Relaxed crystal structures

Hf16F (P-3m1), no spin, relaxed in r2SCAN:
{"group": "P-3m1", "cell": {"a": 6.429, "c": 10.163}, "sites": [["F", "1a", 0, 0, 0], ["Hf", "6i", 0.1729, 0.8271, 0.1327], ["Hf", "6i", 0.1668, 0.8332, 0.6278], ["Hf", "2d", "1/3", "2/3", 0.8747], ["Hf", "2d", "1/3", "2/3", 0.3787]]}

Hf3Ge (P42/n), relaxed in PBEsol:
{"group": "P4_2/n", "origin": 2, "cell": {"a": 10.848, "c": 5.364}, "sites": [["Hf", "8g", 0.0339, 0.5689, 0.2449], ["Hf", "8g", 0.1095, 0.223, 0.0292], ["Hf", "8g", 0.1432, 0.6681, 0.7231], ["Ge", "8g", 0.0459, 0.209, 0.5361]]}
